Relaxed structures from a DFT study of interstitial H in a stack of monoclinic ZrO2(010) between TiN(001) electrodes with 5.5 more O per nm²

They can include metastable forms and reference structures, such as a clean host or a free molecule. Learned potentials proposed many of the starting structures, and made any amorphous part.

A periodic cell (HN60O124Ti60Zr56), relaxed in r2SCAN:
301
Lattice="10.6607 0 0 3.6445 10.1684 0 0.5174 -0.2549 30.6042" pbc="T T T"
Ti 5.835 7.707 0.009
N 11.253 2.248 0.109
N 11.959 6.4 0.15
Ti 9.871 6.719 0.053
N 6.116 9.845 0.109
N 8.938 0.433 0.195
N 4.833 1.314 0.15
N 7.211 3.031 0.158
N 3.048 3.892 0.195
N 9.556 4.705 0.242
N 5.414 5.625 0.193
N 7.839 7.244 0.232
N 3.678 8.142 0.198
N 10.225 8.929 0.23
Ti 11.344 2.156 2.143
Ti 9.536 4.602 2.109
N 0.368 0.075 2.224
Ti 8.988 0.499 2.204
N 6.879 0.926 2.197
Ti 4.79 1.345 2.18
N 2.742 1.757 2.194
N 9.26 2.584 2.191
Ti 7.187 3.015 2.213
N 5.124 3.462 2.171
Ti 3.053 3.831 2.227
N 11.648 4.279 2.185
N 7.503 5.137 2.221
N 3.361 6.027 2.189
N 9.896 6.821 2.235
N 5.757 7.724 2.199
Ti 3.684 8.185 2.215
N 12.283 8.532 2.198
N 8.146 9.396 2.165
Ti 6.055 9.879 2.177
Ti 5.426 5.591 2.259
Ti 11.96 6.402 2.263
Ti 7.845 7.263 2.278
Ti 10.229 8.992 2.26
H 10.27 5.239 3.832
N 8.958 0.493 4.349
N 4.819 1.343 4.325
Ti 2.741 1.752 4.336
N 11.348 2.165 4.327
Ti 9.293 2.522 4.345
N 7.217 3.038 4.328
Ti 5.103 3.466 4.332
N 3.097 3.867 4.341
Ti 11.808 4.17 4.339
Ti 7.447 5.182 4.346
N 5.438 5.597 4.344
Ti 3.4 6.003 4.313
N 11.948 6.404 4.347
Ti 5.765 7.719 4.325
Ti 8.137 9.4 4.295
N 6.073 9.823 4.327
Ti 0.359 0.106 4.377
Ti 6.891 0.893 4.351
N 9.567 4.693 4.371
Ti 9.863 7.046 4.388
N 7.816 7.288 4.365
N 3.688 8.133 4.353
Ti 12.29 8.593 4.364
N 10.213 9.02 4.356
Ti 7.237 3.042 6.432
Ti 5.434 5.626 6.437
Ti 11.99 6.388 6.425
N 0.347 0.075 6.521
Ti 8.961 0.549 6.469
N 6.887 0.935 6.493
Ti 4.8 1.31 6.463
N 2.767 1.754 6.466
Ti 11.363 2.196 6.494
N 9.29 2.614 6.487
N 5.156 3.461 6.463
Ti 3.076 3.876 6.466
N 11.674 4.293 6.498
Ti 9.604 4.661 6.516
N 7.532 5.159 6.466
N 3.376 6.016 6.494
N 9.895 6.846 6.498
Ti 7.812 7.315 6.453
N 5.746 7.72 6.497
Ti 3.692 8.113 6.468
N 12.283 8.56 6.506
Ti 10.186 9.001 6.461
N 8.133 9.405 6.462
Ti 6.076 9.824 6.501
N 4.865 1.414 8.425
N 3.128 3.856 8.448
N 5.478 5.575 8.433
N 11.962 6.478 8.426
N 11.4 2.164 8.486
N 7.23 3.034 8.521
N 9.569 4.697 8.474
N 7.849 7.287 8.524
N 10.184 8.955 8.484
N 5.973 9.831 8.45
N 8.928 0.567 8.61
Ti 5.167 3.479 8.597
N 3.668 8.115 8.587
Ti 6.895 0.972 8.701
Ti 7.463 5.178 8.742
Ti 9.937 6.768 8.662
Ti 12.252 8.503 8.69
Ti 0.318 0.156 8.755
Ti 5.717 7.752 8.815
Ti 3.343 6.009 8.923
Ti 2.891 1.64 9.03
Ti 11.775 4.241 8.982
Ti 9.313 2.683 9.073
Ti 8.265 9.22 9.072
O 3.701 0.406 10.299
O 2.088 5.177 10.346
O 5.096 3.396 10.539
O 10.658 3.566 10.483
O 10.137 6.268 10.518
O 6.09 8.133 10.545
O 10.734 0.548 10.643
O 6.791 0.83 10.609
O 7.468 5.073 10.558
O 4.328 6.116 10.589
O 12.009 8.597 10.578
O 2.46 2.527 10.671
O 8.913 8.631 10.764
O 8.552 2.526 10.953
Zr 8.78 0.288 11.512
Zr 3.537 4.418 11.556
Zr 9.138 4.657 11.576
Zr 6.414 2.516 11.878
Zr 11.543 2.166 11.971
Zr 10.587 7.612 11.986
Zr 7.834 9.807 12.011
Zr 5.234 7.214 12.14
O 4.901 1.306 12.836
O 9.095 6.287 12.85
O 3.654 6.07 12.937
O 10.055 1.103 13
O 2.178 0.952 13.104
O 2.27 3.576 13.07
O 10.345 3.638 13.107
O 4.992 3.707 13.127
O 7.674 3.718 13.108
O 12.05 8.887 13.051
O 7.477 1.125 13.158
O 4.152 8.591 13.151
O 6.735 8.594 13.181
O 11.636 6.339 13.307
O 9.395 8.83 13.251
O 6.391 6.168 13.402
Zr 13.304 7.411 14.089
Zr 3.591 2.302 14.157
Zr 8.928 2.345 14.193
Zr 8.035 7.307 14.242
Zr 6.225 4.549 14.636
Zr 11.576 4.645 14.584
Zr 5.345 9.627 14.581
Zr 10.742 9.715 14.644
O 3.44 0.576 15.285
O 8.724 0.661 15.409
O 2.532 5.724 15.367
O 7.892 5.665 15.421
O 2.141 3.205 15.682
O 4.787 3.2 15.672
O 7.469 3.176 15.734
O 10.153 3.25 15.671
O 3.903 8.305 15.677
O 6.567 8.294 15.745
O 9.256 8.29 15.726
O 11.909 8.323 15.698
O 0.775 0.636 15.974
O 6.07 0.644 16.001
O 5.244 5.685 16.046
O 10.571 5.718 16.016
Zr 3.543 4.615 16.756
Zr 8.909 4.588 16.812
Zr 8.022 9.681 16.773
Zr 13.375 9.687 16.769
Zr 6.184 2.313 17.231
Zr 11.535 2.317 17.201
Zr 5.32 7.394 17.223
Zr 10.662 7.407 17.22
O 4.463 1.231 17.921
O 9.825 1.239 17.93
O 3.607 6.317 17.928
O 8.964 6.312 17.949
O 2.295 3.7 18.251
O 4.962 3.704 18.331
O 7.632 3.697 18.287
O 10.305 3.704 18.328
O 4.109 8.797 18.332
O 6.775 8.783 18.273
O 9.439 8.797 18.341
O 12.107 8.786 18.253
O 1.81 1.225 18.651
O 7.133 1.225 18.668
O 6.275 6.314 18.681
O 11.609 6.318 18.679
Zr 3.522 2.315 19.379
Zr 8.865 2.303 19.385
Zr 8.002 7.395 19.39
Zr 13.334 7.4 19.385
Zr 6.236 4.594 19.831
Zr 11.566 4.6 19.824
Zr 5.383 9.68 19.827
Zr 10.709 9.676 19.828
O 3.467 0.587 20.525
O 8.794 0.587 20.528
O 2.638 5.668 20.523
O 7.964 5.666 20.531
O 2.132 3.204 20.932
O 4.798 3.198 20.872
O 10.121 3.205 20.866
O 3.948 8.282 20.874
O 6.606 8.284 20.941
O 9.275 8.28 20.879
O 11.94 8.284 20.93
O 7.465 3.206 20.965
O 0.78 0.599 21.262
O 6.136 0.581 21.288
O 5.305 5.662 21.303
O 10.626 5.666 21.295
Zr 3.576 4.585 21.994
Zr 8.902 4.584 22.009
Zr 8.042 9.668 21.994
Zr 13.385 9.677 21.987
Zr 6.191 2.318 22.434
Zr 11.513 2.331 22.424
Zr 5.346 7.385 22.446
Zr 10.665 7.393 22.424
O 4.487 1.211 23.139
O 3.617 6.301 23.146
O 8.937 6.315 23.144
O 9.804 1.218 23.179
O 2.306 3.715 23.487
O 7.657 3.702 23.542
O 10.312 3.713 23.531
O 4.092 8.769 23.52
O 6.766 8.762 23.481
O 9.43 8.775 23.532
O 12.095 8.787 23.463
O 4.982 3.693 23.552
O 1.824 1.224 23.802
O 7.157 1.256 23.878
O 6.265 6.29 23.928
O 11.626 6.306 23.879
Zr 3.523 2.299 24.577
Zr 8.893 2.319 24.637
Zr 7.973 7.36 24.606
Zr 13.307 7.365 24.583
Zr 5.315 9.718 25.01
Zr 10.678 9.707 24.971
Zr 6.279 4.556 25.099
Zr 11.604 4.614 25.074
O 3.339 0.606 25.729
O 7.927 5.708 25.827
O 8.644 0.689 25.875
O 2.621 5.677 25.871
O 10.22 3.267 26.047
O 3.845 8.293 26.045
O 4.835 3.124 26.079
O 2.192 3.164 26.133
O 9.202 8.28 26.087
O 11.889 8.374 26.087
O 6.493 8.334 26.183
O 5.882 0.532 26.338
O 11.247 0.664 26.304
O 7.529 3.231 26.306
O 10.573 5.827 26.415
O 5.202 5.597 26.464
Zr 7.895 9.652 27.208
Zr 13.316 9.659 27.235
Zr 3.617 4.416 27.273
Zr 9.081 4.657 27.266
Zr 5.124 7.331 27.522
Zr 6.217 2.109 27.557
Zr 11.564 2.245 27.624
Zr 10.587 7.641 27.588
O 4.432 1.137 28.371
O 4.206 8.916 28.461
O 10.03 3.296 28.577
O 2.063 3.783 28.623
O 12.26 8.38 28.639
O 2.089 0.797 28.655
O 7.441 0.956 28.69
O 10.215 0.968 28.689
O 5.286 3.509 28.708
O 3.9 5.987 28.667
O 9.146 8.788 28.668
O 7.772 4.839 28.758
O 10.153 6.169 28.83
O 6.577 7.607 28.795
Ti 0.775 -0.128 29.966
Ti 3.353 1.236 30.045
Ti 9.793 2.324 30.228
Ti 7.381 0.748 30.487
Ti 12.32 4.006 30.504
Ti 7.939 4.898 30.516
Ti 12.693 8.291 30.549
Ti 5.526 3.321 30.58
Ti 3.891 5.891 30.576
Ti 8.797 9.025 30.584
